Relaxed crystal structures

Ra3Mo2O9 (R-3c), relaxed in r2SCAN:
{"group": "R-3c", "cell": {"a": 10.358, "c": 14.168}, "sites": [["Ra", "18e", 0.3285, 0, 0.25], ["Mo", "12c", 0, 0, 0.1455], ["O", "18e", 0.8569, 0, 0.25], ["O", "36f", 0.0001, 0.1572, 0.4086]]}

Sr3Mo2O9 (R-3c), relaxed in r2SCAN:
{"group": "R-3c", "cell": {"a": 9.741, "c": 13.495}, "sites": [["Sr", "18e", 0.3229, 0, 0.25], ["Mo", "12c", 0, 0, 0.1415], ["O", "18e", 0.8481, 0, 0.25], ["O", "36f", 0.0036, 0.1696, 0.4129]]}
